Relaxed structures from a DFT study of the reaction Mg(C5H5)2(g) + H* → MgC5H5* + C5H6(g) (exchange with a surface group; the molecule's C atom bonds to the surface group's H atom, and the rest of the molecule stays on the surface) at a surface In atom on H-covered InN(0001)

They can include metastable forms and reference structures, such as a clean host or a free molecule. Learned potentials proposed many of the starting structures, and made any amorphous part.

A slab (B3F9H18In48N48), relaxed in r2SCAN+rVV10 with the first 45 atoms held:
126
Lattice="12.2549 0 0 -6.1275 10.6131 0 0 0 32.5" pbc="T T F"
F 3.507 1.156 6
F 9.5 2.459 6
F -0.753 3.46 6
F -2.62 4.693 6
F 3.373 5.997 6
F 5.375 6.998 6
F 3.507 8.231 6
F -2.754 9.535 6
F -0.753 10.536 6
B 4.085 0 6.457
B -2.042 3.538 6.457
B 4.085 7.075 6.457
H 10.213 0 6.987
H 1.021 1.769 6.987
H 7.149 1.769 6.987
H 4.085 3.538 6.987
H 1.021 5.307 6.987
H 7.149 5.307 6.987
H -2.043 7.075 6.987
H -5.106 8.844 6.987
H 1.021 8.844 6.987
N 4.085 0 7.997
N 10.213 0 7.997
N 1.021 1.769 7.997
N 7.149 1.769 7.997
N -2.042 3.538 7.997
N 4.085 3.538 7.997
N 1.021 5.307 7.997
N 7.149 5.307 7.997
N -2.043 7.075 7.997
N 4.085 7.075 7.997
N -5.106 8.844 7.997
N 1.021 8.844 7.997
In 2.042 0 8.685
In 8.17 0 8.685
In -1.021 1.769 8.685
In 5.106 1.769 8.685
In 2.042 3.538 8.685
In 8.17 3.538 8.685
In -1.021 5.307 8.685
In 5.106 5.307 8.685
In -4.085 7.075 8.685
In 2.042 7.075 8.685
In -1.021 8.844 8.685
In 5.106 8.844 8.685
N 2.039 -0.001 10.846
N 8.17 0 10.826
N -1.019 1.766 10.846
N 5.107 1.772 10.847
N 2.042 3.538 10.826
N 8.166 3.537 10.847
N -1.02 5.309 10.847
N 5.108 5.304 10.846
N -4.086 7.075 10.826
N 2.039 7.075 10.846
N -1.02 8.841 10.846
N 5.107 8.847 10.846
In 10.21 0 11.547
In 1.023 1.771 11.547
In 7.15 1.766 11.547
In 4.082 3.538 11.547
In 1.022 5.304 11.547
In 7.15 5.309 11.547
In -2.045 7.075 11.547
In -5.105 8.842 11.547
In 1.023 8.846 11.547
In 4.085 0 11.555
In -2.043 3.537 11.555
In 4.085 7.076 11.556
N 4.085 0 13.74
N 10.2 0 13.693
N 1.027 1.779 13.693
N 7.154 1.758 13.693
N -2.043 3.538 13.74
N 4.073 3.538 13.693
N 1.027 5.297 13.693
N 7.155 5.316 13.693
N -2.055 7.075 13.693
N 4.085 7.075 13.74
N -5.1 8.834 13.693
N 1.027 8.854 13.693
In 2.009 0 14.393
In -1.004 1.74 14.393
In 5.122 1.798 14.392
In 8.136 3.537 14.394
In -1.005 5.336 14.393
In 5.124 5.277 14.394
In 2.008 7.076 14.394
In -1.005 8.815 14.393
In 5.123 8.874 14.393
In 8.169 0 14.454
In 2.043 3.538 14.454
In -4.086 7.075 14.454
N 2.004 -0.001 16.563
N 8.169 0 16.576
N -1.002 1.736 16.563
N 5.125 1.801 16.562
N 2.042 3.537 16.576
N 8.131 3.538 16.563
N -1.002 5.34 16.562
N 5.125 5.273 16.563
N -4.085 7.075 16.576
N 2.003 7.075 16.563
N -1.002 8.81 16.562
N 5.125 8.877 16.563
In 4.085 -0.001 16.892
In -2.043 3.538 16.892
In 4.085 7.075 16.892
In 10.189 0 17.404
In 7.159 1.75 17.405
In 1.032 1.788 17.404
In 4.061 3.537 17.404
In 1.032 5.287 17.405
In 7.16 5.326 17.404
In -2.065 7.075 17.405
In -5.095 8.825 17.405
In 1.032 8.864 17.405
H 10.237 0.001 19.133
H 1.013 1.747 19.134
H 7.138 1.789 19.134
H 4.11 3.537 19.133
H 1.01 5.33 19.135
H 7.139 5.287 19.134
H -2.019 7.077 19.134
H 1.012 8.823 19.134
H -5.119 8.864 19.134

A slab (B3C10F9H28In48MgN48), relaxed in r2SCAN+rVV10 with the first 45 atoms held:
147
Lattice="12.2549 0 0 -6.1275 10.6131 0 0 0 32.5" pbc="T T F"
F 3.507 1.156 6
F 9.5 2.459 6
F -0.753 3.46 6
F -2.62 4.693 6
F 3.373 5.997 6
F 5.375 6.998 6
F 3.507 8.231 6
F -2.754 9.535 6
F -0.753 10.536 6
B 4.085 0 6.457
B -2.042 3.538 6.457
B 4.085 7.075 6.457
H 10.213 0 6.987
H 1.021 1.769 6.987
H 7.149 1.769 6.987
H 4.085 3.538 6.987
H 1.021 5.307 6.987
H 7.149 5.307 6.987
H -2.043 7.075 6.987
H -5.106 8.844 6.987
H 1.021 8.844 6.987
N 4.085 0 7.997
N 10.213 0 7.997
N 1.021 1.769 7.997
N 7.149 1.769 7.997
N -2.042 3.538 7.997
N 4.085 3.538 7.997
N 1.021 5.307 7.997
N 7.149 5.307 7.997
N -2.043 7.075 7.997
N 4.085 7.075 7.997
N -5.106 8.844 7.997
N 1.021 8.844 7.997
In 2.042 0 8.685
In 8.17 0 8.685
In -1.021 1.769 8.685
In 5.106 1.769 8.685
In 2.042 3.538 8.685
In 8.17 3.538 8.685
In -1.021 5.307 8.685
In 5.106 5.307 8.685
In -4.085 7.075 8.685
In 2.042 7.075 8.685
In -1.021 8.844 8.685
In 5.106 8.844 8.685
N 5.105 1.775 10.849
N 11.229 1.762 10.846
N 2.048 3.542 10.83
N -1.019 5.312 10.845
N 5.111 5.306 10.84
N 2.042 7.078 10.842
N 8.165 7.075 10.829
N -1.017 8.841 10.849
N 5.109 8.848 10.84
N -4.088 10.602 10.846
N 2.045 10.61 10.826
N 8.162 3.541 10.85
In 1.023 1.766 11.523
In 7.151 1.762 11.541
In -2.043 3.54 11.548
In 1.024 5.314 11.544
In -2.05 7.076 11.545
In 4.084 0 11.554
In 4.093 3.549 11.555
In 7.143 5.312 11.561
In 4.089 7.077 11.551
In 1.027 8.843 11.554
In 7.14 8.837 11.561
In 4.083 10.603 11.557
N 4.084 0.001 13.742
N 7.154 1.749 13.689
N 1.026 1.765 13.664
N -2.041 3.543 13.733
N 4.095 3.563 13.708
N 1.031 5.315 13.692
N 7.139 5.322 13.711
N -2.059 7.074 13.694
N 4.094 7.081 13.714
N 1.037 8.847 13.699
N 7.133 8.826 13.709
N 4.076 10.595 13.704
In 11.251 1.734 14.365
In 5.124 1.802 14.38
In 2.037 3.53 14.38
In 8.131 3.535 14.371
In -1.001 5.339 14.384
In 2.053 7.081 14.423
In -0.998 8.811 14.381
In -4.128 10.604 14.382
In 5.111 5.327 14.462
In 8.167 7.077 14.46
In 5.102 8.846 14.461
In 2.045 10.609 14.457
N -0.988 1.743 16.525
N 2.028 3.513 16.499
N 8.135 3.511 16.534
N 5.121 1.799 16.568
N -1.004 5.336 16.575
N 5.122 5.32 16.629
N -4.083 7.076 16.587
N 2.032 7.076 16.563
N -1.013 8.809 16.551
N 5.112 8.876 16.614
N -4.129 10.611 16.552
N 2.038 10.607 16.586
In 10.209 3.525 16.871
In -2.053 10.605 16.876
In 4.044 3.549 17.259
In 1.051 5.282 17.273
In 4.082 7.122 17.305
In 10.202 0.018 17.399
In 7.168 1.744 17.402
In 1.027 1.782 17.368
In 7.182 5.308 17.393
In -2.069 7.082 17.41
In 1.026 8.844 17.375
In 7.15 8.828 17.414
H 1.31 5.101 19.047
H 10.221 0.316 19.106
H 1.056 1.828 19.102
H 7.053 1.815 19.132
H 3.749 3.549 19.052
H 7.424 5.118 19.101
H -1.951 7.054 19.139
H 0.925 8.792 19.11
H -5.027 8.895 19.144
H 2.597 6.655 19.348
H 5.078 5.218 19.573
C 3.613 6.992 19.572
C 4.726 6.131 20.033
C 3.744 8.214 20.32
H 3.016 9.01 20.307
Mg 2.889 4.669 20.482
C 5.495 6.887 20.897
C 4.886 8.152 21.086
H 0.249 3.424 21.298
H 6.447 6.576 21.304
H 2.433 1.915 21.664
C 1.175 3.752 21.745
H 5.264 8.941 21.72
C 2.331 2.955 21.935
C 1.447 5.049 22.255
H 0.76 5.882 22.268
C 3.318 3.758 22.565
C 2.768 5.05 22.765
H 4.307 3.438 22.857
H 3.273 5.892 23.215

A slab (B3C10F9H28In48MgN48), relaxed in r2SCAN+rVV10 with the first 45 atoms held:
147
Lattice="12.2549 0 0 -6.1275 10.6131 0 0 0 32.5" pbc="T T F"
F 3.507 1.156 6
F 9.5 2.459 6
F -0.753 3.46 6
F -2.62 4.693 6
F 3.373 5.997 6
F 5.375 6.998 6
F 3.507 8.231 6
F -2.754 9.535 6
F -0.753 10.536 6
B 4.085 0 6.457
B -2.042 3.538 6.457
B 4.085 7.075 6.457
H 10.213 0 6.987
H 1.021 1.769 6.987
H 7.149 1.769 6.987
H 4.085 3.538 6.987
H 1.021 5.307 6.987
H 7.149 5.307 6.987
H -2.043 7.075 6.987
H -5.106 8.844 6.987
H 1.021 8.844 6.987
N 4.085 0 7.997
N 10.213 0 7.997
N 1.021 1.769 7.997
N 7.149 1.769 7.997
N -2.042 3.538 7.997
N 4.085 3.538 7.997
N 1.021 5.307 7.997
N 7.149 5.307 7.997
N -2.043 7.075 7.997
N 4.085 7.075 7.997
N -5.106 8.844 7.997
N 1.021 8.844 7.997
In 2.042 0 8.685
In 8.17 0 8.685
In -1.021 1.769 8.685
In 5.106 1.769 8.685
In 2.042 3.538 8.685
In 8.17 3.538 8.685
In -1.021 5.307 8.685
In 5.106 5.307 8.685
In -4.085 7.075 8.685
In 2.042 7.075 8.685
In -1.021 8.844 8.685
In 5.106 8.844 8.685
N 2.043 0 10.844
N 8.163 -0.001 10.828
N -1.016 1.765 10.846
N 5.107 1.769 10.842
N 2.047 3.533 10.827
N 8.162 3.534 10.847
N -1.023 5.316 10.847
N 5.104 5.299 10.847
N -4.081 7.081 10.827
N 2.036 7.082 10.847
N -1.021 8.843 10.842
N 5.112 8.847 10.847
In 10.205 -0.001 11.537
In -2.043 3.538 11.543
In 1.025 5.303 11.532
In 7.15 5.314 11.536
In 4.084 7.075 11.549
In 4.087 -0.001 11.561
In 1.028 1.764 11.552
In 7.141 1.764 11.556
In 4.087 3.528 11.556
In -2.042 7.086 11.558
In -5.1 8.848 11.554
In 1.011 8.848 11.559
N 1.034 1.766 13.699
N 7.139 1.757 13.704
N -2.042 3.537 13.725
N 4.084 3.517 13.705
N 1.034 5.293 13.675
N 7.155 5.328 13.681
N -2.048 7.094 13.707
N 4.084 7.075 13.733
N -5.091 8.848 13.701
N 1.003 8.856 13.709
N -2.036 10.612 13.732
N 4.065 10.612 13.682
In 2.043 0.001 14.435
In 11.25 1.735 14.37
In 2.044 3.536 14.436
In 8.132 3.543 14.365
In -0.999 5.338 14.364
In 5.123 5.272 14.376
In -4.084 7.08 14.449
In 2.002 7.076 14.375
In 5.125 8.877 14.372
In 2.038 10.612 14.447
In 5.112 1.768 14.454
In -1.023 8.841 14.462
N 11.231 1.731 16.541
N 8.133 3.566 16.527
N -0.983 5.327 16.525
N 5.128 5.278 16.546
N 2.002 7.064 16.542
N 5.11 8.882 16.54
N 2.025 0.006 16.588
N 5.129 1.78 16.619
N 2.043 3.535 16.56
N -4.087 7.085 16.576
N -1.019 8.82 16.634
N 2.036 10.609 16.572
In -2.046 3.544 16.858
In 4.081 7.076 16.863
In -2.044 10.611 17.203
In 1.009 1.791 17.353
In 7.185 1.77 17.377
In 4.064 3.545 17.373
In 1.034 5.282 17.383
In 7.159 5.334 17.388
In -2.058 7.044 17.386
In 7.143 8.839 17.367
In 1.039 8.851 17.394
In 4.053 10.611 17.392
H 0.946 1.811 19.098
H 7.432 1.919 19.091
H 4.043 3.627 19.114
H 1.007 5.32 19.118
H 7.102 5.285 19.122
H -2.055 6.757 19.099
H 1.168 8.749 19.121
H 7.014 8.846 19.104
H 4.129 10.608 19.125
H 2.776 0.757 19.401
C 3.683 0.213 19.659
H 5.187 1.859 19.922
H -3.224 8.754 20.031
C 4.911 0.831 20.093
C -2.428 9.472 20.151
C -1.215 9.267 20.818
C -0.467 10.484 20.782
H 6.66 0.009 21.166
H -0.876 8.33 21.234
Mg 3.694 0.286 22.013
H 1.682 2.522 22.093
H 0.756 0.059 22.627
C 2.139 1.804 22.758
C 1.652 0.501 23.038
C 3.331 1.996 23.503
H 3.933 2.893 23.514
C -3.585 10.5 23.957
C 3.583 0.811 24.244
H -3.692 9.513 24.382
H 4.401 0.653 24.93

A slab (B3C10F9H28In48MgN48), relaxed in r2SCAN+rVV10 with the first 45 atoms held:
147
Lattice="12.2549 0 0 -6.1275 10.6131 0 0 0 32.5" pbc="T T F"
F 3.507 1.156 6
F 9.5 2.459 6
F -0.753 3.46 6
F -2.62 4.693 6
F 3.373 5.997 6
F 5.375 6.998 6
F 3.507 8.231 6
F -2.754 9.535 6
F -0.753 10.536 6
B 4.085 0 6.457
B -2.042 3.538 6.457
B 4.085 7.075 6.457
H 10.213 0 6.987
H 1.021 1.769 6.987
H 7.149 1.769 6.987
H 4.085 3.538 6.987
H 1.021 5.307 6.987
H 7.149 5.307 6.987
H -2.043 7.075 6.987
H -5.106 8.844 6.987
H 1.021 8.844 6.987
N 4.085 0 7.997
N 10.213 0 7.997
N 1.021 1.769 7.997
N 7.149 1.769 7.997
N -2.042 3.538 7.997
N 4.085 3.538 7.997
N 1.021 5.307 7.997
N 7.149 5.307 7.997
N -2.043 7.075 7.997
N 4.085 7.075 7.997
N -5.106 8.844 7.997
N 1.021 8.844 7.997
In 2.042 0 8.685
In 8.17 0 8.685
In -1.021 1.769 8.685
In 5.106 1.769 8.685
In 2.042 3.538 8.685
In 8.17 3.538 8.685
In -1.021 5.307 8.685
In 5.106 5.307 8.685
In -4.085 7.075 8.685
In 2.042 7.075 8.685
In -1.021 8.844 8.685
In 5.106 8.844 8.685
N 5.105 1.778 10.849
N 11.234 1.761 10.845
N 2.048 3.543 10.827
N 8.162 3.542 10.849
N -1.015 5.312 10.85
N 5.106 5.307 10.843
N 2.039 7.074 10.839
N 8.163 7.074 10.826
N -1.015 8.84 10.847
N 5.11 8.846 10.84
N -4.091 10.606 10.85
N 2.045 10.606 10.83
In 1.025 1.775 11.533
In 7.152 1.762 11.538
In -2.042 3.537 11.543
In -2.053 7.078 11.539
In -2.04 10.612 11.546
In 4.086 3.548 11.558
In 1.03 5.311 11.557
In 7.14 5.312 11.556
In 4.082 7.08 11.551
In 1.027 8.834 11.556
In 7.141 8.836 11.561
In 4.089 10.603 11.553
N 4.092 0 13.731
N 1.032 1.789 13.678
N 7.159 1.751 13.687
N -2.042 3.535 13.725
N 4.083 3.56 13.711
N 1.041 5.308 13.705
N 7.133 5.322 13.707
N -2.072 7.08 13.686
N 4.076 7.089 13.713
N 1.035 8.827 13.703
N 7.14 8.823 13.711
N 4.09 10.595 13.7
In 2.006 0.001 14.358
In -0.999 1.735 14.371
In 5.124 1.802 14.369
In 2.044 3.54 14.445
In 8.135 3.54 14.362
In -1.005 5.342 14.358
In 5.095 5.334 14.435
In -1.001 8.808 14.38
In 2.051 10.596 14.425
In 2.046 7.069 14.467
In 8.163 7.069 14.465
In 5.106 8.84 14.461
N 2.009 0.021 16.515
N -0.981 1.752 16.542
N 8.14 3.531 16.535
N -1.025 5.353 16.514
N 2.056 10.585 16.546
N 5.132 1.796 16.553
N 2.057 3.535 16.583
N 5.097 5.333 16.591
N 2.021 7.055 16.619
N 8.151 7.05 16.611
N -1.02 8.802 16.552
N 5.123 8.857 16.61
In -2.032 3.544 16.858
In -2.049 10.608 16.865
In 7.186 1.723 17.338
In 4.084 3.557 17.298
In 7.132 5.292 17.343
In 4.074 7.093 17.332
In 10.209 0.013 17.368
In 1.042 1.783 17.394
In 1.002 5.285 17.378
In -2.066 7.066 17.4
In 1.023 8.849 17.382
In -5.091 8.854 17.371
H 10.203 0.15 19.101
H 1.075 1.728 19.126
H 7.193 1.799 19.055
H 4.336 3.61 19.086
H 6.937 4.936 19.107
H 0.692 5.038 19.066
H -2.027 7.026 19.133
H 0.931 8.913 19.116
H -4.8 9.035 19.073
H 3.534 8.555 19.357
C 3.881 7.555 19.615
H 1.927 6.53 20.033
H 6.028 8.008 20.092
C 2.983 6.606 20.23
C 5.159 7.389 20.253
Mg 5.557 4.16 20.564
H 5.63 1.141 20.688
H 7.963 2.406 21.104
C 3.685 5.886 21.169
C 5.046 6.376 21.188
C 5.785 1.981 21.348
C 7.018 2.652 21.564
H 3.27 5.133 21.825
H 5.803 6.134 21.925
C 4.81 2.579 22.184
H 3.773 2.284 22.256
C 6.799 3.658 22.538
C 5.439 3.607 22.921
H 7.549 4.327 22.935
H 4.96 4.254 23.642

A slab (B3C5F9H22In48MgN48), relaxed in r2SCAN+rVV10 with the first 45 atoms held:
136
Lattice="12.2549 0 0 -6.1275 10.6131 0 0 0 32.5" pbc="T T F"
F 3.507 1.156 6
F 9.5 2.459 6
F -0.753 3.46 6
F -2.62 4.693 6
F 3.373 5.997 6
F 5.375 6.998 6
F 3.507 8.231 6
F -2.754 9.535 6
F -0.753 10.536 6
B 4.085 0 6.457
B -2.042 3.538 6.457
B 4.085 7.075 6.457
H 10.213 0 6.987
H 1.021 1.769 6.987
H 7.149 1.769 6.987
H 4.085 3.538 6.987
H 1.021 5.307 6.987
H 7.149 5.307 6.987
H -2.043 7.075 6.987
H -5.106 8.844 6.987
H 1.021 8.844 6.987
N 4.085 0 7.997
N 10.213 0 7.997
N 1.021 1.769 7.997
N 7.149 1.769 7.997
N -2.042 3.538 7.997
N 4.085 3.538 7.997
N 1.021 5.307 7.997
N 7.149 5.307 7.997
N -2.043 7.075 7.997
N 4.085 7.075 7.997
N -5.106 8.844 7.997
N 1.021 8.844 7.997
In 2.042 0 8.685
In 8.17 0 8.685
In -1.021 1.769 8.685
In 5.106 1.769 8.685
In 2.042 3.538 8.685
In 8.17 3.538 8.685
In -1.021 5.307 8.685
In 5.106 5.307 8.685
In -4.085 7.075 8.685
In 2.042 7.075 8.685
In -1.021 8.844 8.685
In 5.106 8.844 8.685
N 2.034 0 10.841
N -1.015 1.765 10.85
N 5.108 1.771 10.844
N 2.042 3.535 10.826
N 8.166 3.54 10.848
N -1.02 5.314 10.848
N 5.106 5.304 10.846
N -4.085 7.081 10.829
N 2.04 7.077 10.849
N -1.019 8.838 10.842
N 5.112 8.845 10.849
N 2.041 10.611 10.827
In 7.148 1.766 11.545
In -2.04 3.539 11.548
In 4.082 3.537 11.547
In 1.025 5.303 11.543
In 7.147 5.314 11.544
In -2.048 10.609 11.542
In 4.083 10.61 11.54
In 1.029 1.768 11.557
In -2.046 7.08 11.554
In 4.087 7.075 11.559
In -5.102 8.848 11.56
In 1.017 8.846 11.55
N 1.041 1.774 13.707
N 7.153 1.758 13.694
N -2.036 3.542 13.735
N 4.075 3.531 13.691
N 1.033 5.294 13.689
N 7.148 5.324 13.692
N -2.055 7.085 13.703
N 4.089 7.073 13.746
N -5.093 8.848 13.711
N 1.013 8.856 13.7
N -2.054 10.603 13.709
N 4.073 10.607 13.688
In 2.034 0.004 14.438
In -1 1.736 14.372
In 5.102 1.769 14.385
In 8.139 3.545 14.361
In -0.998 5.344 14.381
In 5.118 5.265 14.405
In 2.007 7.076 14.382
In -1.022 8.838 14.421
In 5.127 8.873 14.395
In 2.043 10.608 14.435
In 2.052 3.541 14.465
In 8.166 7.078 14.455
N 11.243 1.73 16.537
N 5.113 1.777 16.531
N 8.147 3.559 16.542
N 2.02 0.011 16.611
N 2.047 3.557 16.59
N -0.999 5.344 16.554
N 5.112 5.271 16.58
N 2.001 7.08 16.551
N 8.158 7.076 16.582
N -1.02 8.82 16.582
N 5.12 8.884 16.572
N 2.05 10.605 16.574
In -2.026 3.54 16.865
In 4.079 7.077 16.885
In 4.09 0.006 17.099
In 7.158 1.764 17.234
In 10.199 0.008 17.401
In 1.024 1.809 17.389
In 1.033 5.298 17.402
In 7.145 5.328 17.398
In -2.069 7.067 17.386
In -5.099 8.832 17.404
In 1.019 8.853 17.381
In 4.048 3.548 17.519
H 6.932 1.935 19.03
H 10.179 0.047 19.136
H 0.797 1.848 19.11
H 7.184 5.224 19.134
H 0.984 5.376 19.134
H -2.035 7.06 19.123
H 1.074 8.8 19.115
H 7.128 8.854 19.142
H -1.785 9.399 19.409
Mg 5.014 2.074 19.655
H 2.252 0.402 20.021
C -1.743 10.329 19.969
C 3.256 0.473 20.411
H 0.356 10.258 20.734
C 5.497 0.077 20.791
C 3.673 1.313 21.448
C 5.061 1.059 21.698
H 3.05 2.016 21.983
H 5.66 1.512 22.475
